Relaxed structures from a DFT study of trimethyl(pyrrolidino)silane adsorbed on amorphous Si2N2O with 1.7 NH2, 3.4 OH and 3.4 NH per nm²

They can include metastable forms and reference structures, such as a clean host or a free molecule. Learned potentials proposed many of the starting structures, and made any amorphous part.

A slab (C7H41N39O18Si36), relaxed in r2SCAN+rVV10 with the first 43 atoms held:
141
Lattice="10.922 0 0 0.0679 10.7905 0 0 0 36" pbc="T T F"
H 0.708 9.594 5
H 10.115 7.177 5.79
N 0.896 10.101 5.853
H 7.609 5.787 5.981
H 4.85 7.588 6.139
H 3.106 3.447 6.18
H 0.412 4.178 6.151
H 6.426 8.573 6.28
H 3.903 5.499 6.486
H 7.761 3.693 6.649
O 9.733 1.228 6.785
H 4.053 0.94 6.923
N 7.094 8.241 6.956
Si 10.594 10.637 6.956
N 2.712 3.195 7.079
Si 4.576 6.609 7.206
Si 7.427 6.565 7.23
Si 10.137 7.73 7.165
N 9.49 9.339 7.226
N 7.232 0.273 7.261
Si 1.631 9.395 7.302
H 3.095 9.39 7.338
N 7.762 3.068 7.436
Si 1.142 3.917 7.402
H 6.286 0.528 7.525
Si 8.35 1.5 7.583
N 0.922 7.84 7.628
Si 3.59 1.934 7.909
Si 7.85 9.495 7.861
N 6.018 6.035 8.082
N 8.939 6.819 8.06
N 0.775 10.541 8.269
N 3.588 7.161 8.469
O 0.424 2.97 8.571
N 1.164 5.246 8.554
Si 1.85 6.815 8.665
O 4.874 2.335 8.835
O 2.588 1.441 9.069
Si 8.107 3.356 9.133
N 8.503 1.684 9.304
N 9.365 4.446 9.44
Si 9.002 6.091 9.548
Si 0.161 4.258 9.594
Si 1.457 0.442 9.607
N 7.652 9.656 9.615
Si 6.161 5.466 9.729
N 6.686 3.828 9.954
Si 3.834 7.181 10.186
Si 7.764 0.535 10.254
Si 5.567 2.564 10.29
O 10.336 6.607 10.29
N 2.103 7.259 10.346
O 2.448 10.038 10.268
N 7.523 6.308 10.388
O 4.796 5.895 10.499
N 0.431 1.044 10.885
N 6.266 1.107 10.967
O 4.393 8.386 11.127
Si 1.802 8.784 11.064
N 0.13 9.109 11.07
O 4.601 3.36 11.303
N 0.422 4.017 11.323
Si 7.958 9.212 11.331
N 8.797 10.731 11.536
Si 10.423 7.639 11.552
Si 10.464 10.616 11.675
Si 0.835 2.417 11.87
Si 8 6.41 12.03
N 8.824 7.912 11.976
N 2.454 2.227 12.33
N 6.641 9.343 12.44
Si 5.932 0.191 12.463
Si 3.679 3.376 12.604
Si 3.984 8.986 12.645
Si 10.752 5.074 12.708
N 0.369 6.74 12.697
N 2.307 8.692 12.712
N 8.986 5.152 12.758
N 4.318 10.691 12.767
O 3.176 4.822 13.102
O 10.911 2.152 13.272
N 6.868 6.446 13.287
O 10.723 10.479 13.303
Si 3.248 1.133 13.424
O 6.613 1.045 13.691
Si 6.439 8.092 13.715
Si 1.38 7.674 13.773
N 4.364 2.433 13.892
N 4.764 8.195 13.924
O 6.747 3.77 13.982
Si 7.727 5.071 13.997
Si 0.336 0.877 14.234
N 0.609 4.584 14.16
H 4.223 7.442 14.346
Si 6.008 2.375 14.412
H 10.783 9.112 14.446
N 2.019 0.68 14.528
H 0.351 3.686 14.537
Si 2.251 5.035 14.466
N 2.355 6.694 14.775
O 0.469 8.484 14.864
O 7.308 8.485 15.047
H 2.295 10.761 15.223
H 3.359 3.387 15.405
H 7.784 7.737 15.431
N 8.351 5.344 15.558
H 9.347 5.519 15.624
H 9.549 0.876 15.659
O 10.509 0.952 15.667
O 2.83 4.148 15.703
H 2.358 7.005 15.764
N 6.272 2.17 16.085
H 4.313 9.468 16.056
H 4.897 6.267 16.16
H 8.048 4.758 16.322
H 6.092 1.254 16.471
H 5.946 2.881 16.723
H 0.28 6.268 16.69
H 1.493 9.34 17.066
C 4.551 9.488 17.123
C 5.122 6.437 17.215
H 5.626 9.672 17.201
H 6.192 6.638 17.305
H 10.297 8.38 17.339
H 4.021 10.316 17.602
H 2.305 5.434 17.741
H 4.904 5.508 17.75
N 2.442 7.545 17.662
C 0.368 6.473 17.761
Si 4.139 7.857 17.934
C 1.475 8.639 17.902
C 0.096 7.956 18.037
C 1.826 6.313 18.176
H 10.618 5.804 18.301
H 1.71 9.201 18.817
H 10.63 8.088 19.049
H 1.896 6.24 19.275
C 4.524 7.971 19.766
H 5.583 8.191 19.927
H 4.302 7.035 20.283
H 3.948 8.763 20.251

A slab (C7H41N39O18Si36), relaxed in r2SCAN+rVV10 with the first 43 atoms held:
141
Lattice="10.922 0 0 0.0679 10.7905 0 0 0 36" pbc="T T F"
H 0.708 9.594 5
H 10.115 7.177 5.79
N 0.896 10.101 5.853
H 7.609 5.787 5.981
H 4.85 7.588 6.139
H 3.106 3.447 6.18
H 0.412 4.178 6.151
H 6.426 8.573 6.28
H 3.903 5.499 6.486
H 7.761 3.693 6.649
O 9.733 1.228 6.785
H 4.053 0.94 6.923
N 7.094 8.241 6.956
Si 10.594 10.637 6.956
N 2.712 3.195 7.079
Si 4.576 6.609 7.206
Si 7.427 6.565 7.23
Si 10.137 7.73 7.165
N 9.49 9.339 7.226
N 7.232 0.273 7.261
Si 1.631 9.395 7.302
H 3.095 9.39 7.338
N 7.762 3.068 7.436
Si 1.142 3.917 7.402
H 6.286 0.528 7.525
Si 8.35 1.5 7.583
N 0.922 7.84 7.628
Si 3.59 1.934 7.909
Si 7.85 9.495 7.861
N 6.018 6.035 8.082
N 8.939 6.819 8.06
N 0.775 10.541 8.269
N 3.588 7.161 8.469
O 0.424 2.97 8.571
N 1.164 5.246 8.554
Si 1.85 6.815 8.665
O 4.874 2.335 8.835
O 2.588 1.441 9.069
Si 8.107 3.356 9.133
N 8.503 1.684 9.304
N 9.365 4.446 9.44
Si 9.002 6.091 9.548
Si 0.161 4.258 9.594
Si 1.458 0.44 9.608
N 7.652 9.661 9.612
Si 6.163 5.468 9.73
N 6.686 3.829 9.955
Si 3.834 7.175 10.186
Si 7.766 0.539 10.257
Si 5.567 2.565 10.29
O 10.34 6.606 10.287
N 2.103 7.256 10.347
O 2.453 10.038 10.272
N 7.522 6.315 10.388
O 4.796 5.89 10.499
N 0.428 1.039 10.884
N 6.268 1.111 10.977
O 4.39 8.374 11.137
Si 1.809 8.782 11.066
N 0.139 9.108 11.067
O 4.587 3.358 11.291
N 0.422 4.015 11.321
Si 7.958 9.213 11.322
Si 10.428 7.641 11.546
N 8.799 10.731 11.537
Si 10.465 10.61 11.678
Si 0.828 2.412 11.868
Si 8.003 6.427 12.031
N 8.832 7.922 11.968
N 2.447 2.216 12.328
N 6.637 9.335 12.422
Si 5.934 0.18 12.465
Si 3.672 3.365 12.594
Si 10.738 5.074 12.701
N 8.983 5.159 12.733
N 0.365 6.741 12.699
N 2.312 8.678 12.718
Si 3.99 8.971 12.657
N 4.319 10.678 12.771
O 3.167 4.81 13.099
O 10.904 2.137 13.268
N 6.893 6.471 13.307
O 10.727 10.458 13.307
Si 3.245 1.12 13.417
O 6.605 1.02 13.714
Si 6.45 8.115 13.733
O 6.723 3.754 13.778
Si 1.378 7.666 13.772
N 4.359 2.421 13.881
N 4.765 8.184 13.945
Si 7.708 5.044 13.959
N 0.592 4.567 14.146
Si 0.337 0.863 14.229
Si 6.016 2.401 14.349
H 4.244 7.396 14.325
N 2.02 0.664 14.523
H 0.302 3.688 14.543
Si 2.23 4.994 14.455
H 10.785 9.074 14.525
N 2.353 6.661 14.772
O 0.513 8.468 14.908
O 7.318 8.571 15.02
H 2.285 10.723 15.199
H 3.337 3.36 15.416
N 8.23 5.07 15.568
H 9.558 0.866 15.663
O 10.516 0.95 15.667
O 2.789 4.111 15.701
H 2.232 6.91 15.746
H 9.07 5.583 15.793
H 6.888 8.589 15.917
N 6.352 2.368 16.026
H 8.167 4.205 16.088
H 5.37 6.2 16.12
H 3.837 9.017 16.21
H 8.014 10.585 16.417
H 6.28 1.488 16.513
H 5.977 3.114 16.597
H 9.5 8.853 16.874
C 5.15 6.129 17.188
H 4.219 5.568 17.297
C 3.671 8.861 17.28
H 2.693 8.389 17.412
H 7.986 7.113 17.452
C 8.086 10.399 17.492
H 5.955 5.546 17.644
H 5.886 10.639 17.562
N 6.547 8.641 17.653
C 8.896 9.11 17.743
H 3.615 9.835 17.773
H 8.448 0.487 17.976
Si 5.039 7.806 17.991
C 7.833 8.024 18.032
C 6.691 10.054 18.013
H 9.569 9.224 18.593
H 7.846 7.76 19.1
H 6.643 10.205 19.105
C 4.786 7.6 19.835
H 3.844 7.084 20.039
H 5.586 7.009 20.288
H 4.749 8.563 20.35

A slab (C7H41N39O18Si36), relaxed in r2SCAN+rVV10 with the first 43 atoms held:
141
Lattice="10.922 0 0 0.0679 10.7905 0 0 0 36" pbc="T T F"
H 0.708 9.594 5
H 10.115 7.177 5.79
N 0.896 10.101 5.853
H 7.609 5.787 5.981
H 4.85 7.588 6.139
H 3.106 3.447 6.18
H 0.412 4.178 6.151
H 6.426 8.573 6.28
H 3.903 5.499 6.486
H 7.761 3.693 6.649
O 9.733 1.228 6.785
H 4.053 0.94 6.923
N 7.094 8.241 6.956
Si 10.594 10.637 6.956
N 2.712 3.195 7.079
Si 4.576 6.609 7.206
Si 7.427 6.565 7.23
Si 10.137 7.73 7.165
N 9.49 9.339 7.226
N 7.232 0.273 7.261
Si 1.631 9.395 7.302
H 3.095 9.39 7.338
N 7.762 3.068 7.436
Si 1.142 3.917 7.402
H 6.286 0.528 7.525
Si 8.35 1.5 7.583
N 0.922 7.84 7.628
Si 3.59 1.934 7.909
Si 7.85 9.495 7.861
N 6.018 6.035 8.082
N 8.939 6.819 8.06
N 0.775 10.541 8.269
N 3.588 7.161 8.469
O 0.424 2.97 8.571
N 1.164 5.246 8.554
Si 1.85 6.815 8.665
O 4.874 2.335 8.835
O 2.588 1.441 9.069
Si 8.107 3.356 9.133
N 8.503 1.684 9.304
N 9.365 4.446 9.44
Si 9.002 6.091 9.548
Si 0.161 4.258 9.594
Si 1.457 0.441 9.608
N 7.653 9.659 9.611
Si 6.164 5.468 9.731
N 6.687 3.829 9.953
Si 3.832 7.176 10.185
Si 7.766 0.538 10.257
Si 5.566 2.568 10.289
O 10.337 6.612 10.286
N 2.101 7.257 10.345
O 2.449 10.035 10.265
N 7.525 6.308 10.397
O 4.797 5.893 10.5
N 0.435 1.043 10.89
N 6.269 1.113 10.976
O 4.389 8.38 11.127
Si 1.803 8.783 11.064
N 0.132 9.111 11.077
O 4.594 3.365 11.295
N 0.424 4.02 11.32
Si 7.961 9.206 11.317
N 8.796 10.727 11.537
Si 10.427 7.638 11.553
Si 10.465 10.617 11.681
Si 0.837 2.423 11.869
Si 8.015 6.408 12.041
N 8.828 7.915 11.976
N 2.455 2.234 12.336
Si 5.92 0.174 12.449
N 6.629 9.33 12.407
Si 3.688 3.376 12.606
Si 3.98 8.974 12.644
Si 10.753 5.072 12.717
N 0.372 6.737 12.696
N 2.307 8.685 12.712
N 8.991 5.151 12.764
N 4.308 10.681 12.752
O 3.206 4.824 13.117
O 10.906 2.156 13.266
N 6.887 6.454 13.311
O 10.711 10.487 13.313
Si 3.251 1.129 13.415
O 6.595 0.966 13.729
Si 6.439 8.092 13.696
O 6.829 3.686 13.841
Si 1.38 7.668 13.774
N 4.387 2.415 13.875
N 4.768 8.188 13.923
Si 7.709 5.053 13.997
N 0.635 4.571 14.147
Si 0.34 0.888 14.231
Si 6.038 2.364 14.375
H 4.227 7.442 14.36
H 10.789 9.113 14.434
N 2.021 0.675 14.52
Si 2.264 5.035 14.472
H 0.358 3.697 14.562
N 2.356 6.697 14.783
O 0.478 8.493 14.858
O 7.356 8.496 14.998
H 7.395 9.442 15.168
H 2.291 10.74 15.2
H 3.386 3.404 15.44
N 8.11 5.238 15.63
H 9.559 1.028 15.66
O 10.52 0.992 15.669
O 2.838 4.156 15.717
H 2.285 6.999 15.773
H 8.569 6.095 15.908
H 4.133 9.48 15.999
N 6.343 2.286 16.054
H 8.468 4.451 16.149
H 4.694 6.291 16.361
H 5.922 1.54 16.589
H 6.28 3.154 16.57
H 0.196 6.069 16.645
H 1.185 9.328 17.137
C 4.229 9.609 17.081
H 10.088 8.143 17.152
H 6.024 6.946 17.314
H 5.261 9.914 17.279
C 4.981 6.624 17.361
H 3.57 10.413 17.42
C 0.243 6.32 17.708
N 2.224 7.565 17.673
H 2.263 5.449 17.76
C 10.76 7.785 17.931
C 1.17 8.57 17.921
H 4.93 5.752 18.019
Si 3.887 8.002 17.98
C 1.697 6.287 18.172
H 10.536 5.614 18.254
H 10.261 7.906 18.895
H 1.314 9.076 18.888
H 1.737 6.224 19.273
C 4.197 8.266 19.81
H 5.245 8.516 19.996
H 3.59 9.082 20.211
H 3.969 7.367 20.388

A slab (C7H41N39O18Si36), relaxed in r2SCAN+rVV10 with the first 43 atoms held:
141
Lattice="10.922 0 0 0.0679 10.7905 0 0 0 36" pbc="T T F"
H 0.708 9.594 5
H 10.115 7.177 5.79
N 0.896 10.101 5.853
H 7.609 5.787 5.981
H 4.85 7.588 6.139
H 3.106 3.447 6.18
H 0.412 4.178 6.151
H 6.426 8.573 6.28
H 3.903 5.499 6.486
H 7.761 3.693 6.649
O 9.733 1.228 6.785
H 4.053 0.94 6.923
N 7.094 8.241 6.956
Si 10.594 10.637 6.956
N 2.712 3.195 7.079
Si 4.576 6.609 7.206
Si 7.427 6.565 7.23
Si 10.137 7.73 7.165
N 9.49 9.339 7.226
N 7.232 0.273 7.261
Si 1.631 9.395 7.302
H 3.095 9.39 7.338
N 7.762 3.068 7.436
Si 1.142 3.917 7.402
H 6.286 0.528 7.525
Si 8.35 1.5 7.583
N 0.922 7.84 7.628
Si 3.59 1.934 7.909
Si 7.85 9.495 7.861
N 6.018 6.035 8.082
N 8.939 6.819 8.06
N 0.775 10.541 8.269
N 3.588 7.161 8.469
O 0.424 2.97 8.571
N 1.164 5.246 8.554
Si 1.85 6.815 8.665
O 4.874 2.335 8.835
O 2.588 1.441 9.069
Si 8.107 3.356 9.133
N 8.503 1.684 9.304
N 9.365 4.446 9.44
Si 9.002 6.091 9.548
Si 0.161 4.258 9.594
Si 1.459 0.439 9.608
N 7.652 9.659 9.612
Si 6.164 5.467 9.73
N 6.687 3.828 9.954
Si 3.835 7.173 10.187
Si 7.766 0.537 10.255
Si 5.568 2.565 10.289
O 10.339 6.607 10.287
N 2.104 7.255 10.347
O 2.453 10.036 10.271
N 7.522 6.312 10.39
O 4.795 5.887 10.498
N 0.431 1.038 10.885
N 6.268 1.108 10.971
O 4.393 8.37 11.139
Si 1.81 8.78 11.067
N 0.14 9.107 11.074
O 4.592 3.36 11.293
N 0.419 4.017 11.322
Si 7.959 9.211 11.322
Si 10.427 7.639 11.548
N 8.799 10.729 11.534
Si 10.465 10.611 11.68
Si 0.83 2.416 11.864
Si 8.002 6.424 12.034
N 8.83 7.919 11.97
N 2.449 2.224 12.323
N 6.639 9.335 12.424
Si 5.931 0.178 12.458
Si 3.676 3.37 12.595
Si 10.737 5.071 12.709
N 8.979 5.156 12.747
N 0.363 6.738 12.701
N 2.315 8.672 12.718
Si 3.993 8.97 12.658
N 4.317 10.678 12.759
O 3.175 4.816 13.102
O 10.904 2.143 13.262
N 6.881 6.468 13.304
O 10.719 10.465 13.31
Si 3.247 1.122 13.407
O 6.605 1.013 13.704
Si 6.456 8.119 13.733
O 6.728 3.738 13.786
Si 1.378 7.665 13.771
N 4.36 2.42 13.88
Si 7.689 5.045 13.963
N 4.771 8.196 13.952
N 0.602 4.563 14.148
Si 0.338 0.872 14.224
H 4.248 7.414 14.342
Si 6.016 2.385 14.351
N 2.021 0.662 14.51
Si 2.238 4.998 14.459
H 10.793 9.09 14.509
H 0.307 3.691 14.556
N 2.345 6.665 14.782
O 0.515 8.48 14.898
O 7.347 8.591 15.002
H 2.281 10.701 15.164
H 3.34 3.362 15.421
N 8.157 5.093 15.59
H 9.573 0.887 15.683
O 10.531 0.975 15.666
O 2.814 4.127 15.707
H 2.171 6.891 15.755
H 8.927 5.687 15.862
H 7.104 8.271 15.914
N 6.35 2.312 16.026
H 8.174 4.211 16.084
H 5.116 6.471 16.163
H 6.289 1.415 16.484
H 5.987 3.038 16.627
H 3.675 8.358 16.551
H 8.119 10.486 16.635
H 9.703 7.732 16.688
H 5.573 9.713 16.789
C 4.895 6.66 17.217
C 4.274 8.05 17.407
H 4.252 5.852 17.567
N 6.672 8.123 17.635
C 5.477 8.997 17.611
H 6.941 6.03 17.674
C 8.327 10.482 17.71
C 9.568 7.665 17.77
H 9.268 0.076 17.871
H 9.42 6.618 18.048
C 6.205 6.773 17.983
H 7.561 0.373 18.203
H 10.504 7.994 18.229
H 3.633 8.06 18.291
Si 8.156 8.736 18.343
H 5.362 9.568 18.543
H 6.022 6.669 19.065
C 8.064 8.72 20.213
H 7.997 7.702 20.603
H 8.957 9.178 20.647
H 7.199 9.276 20.582
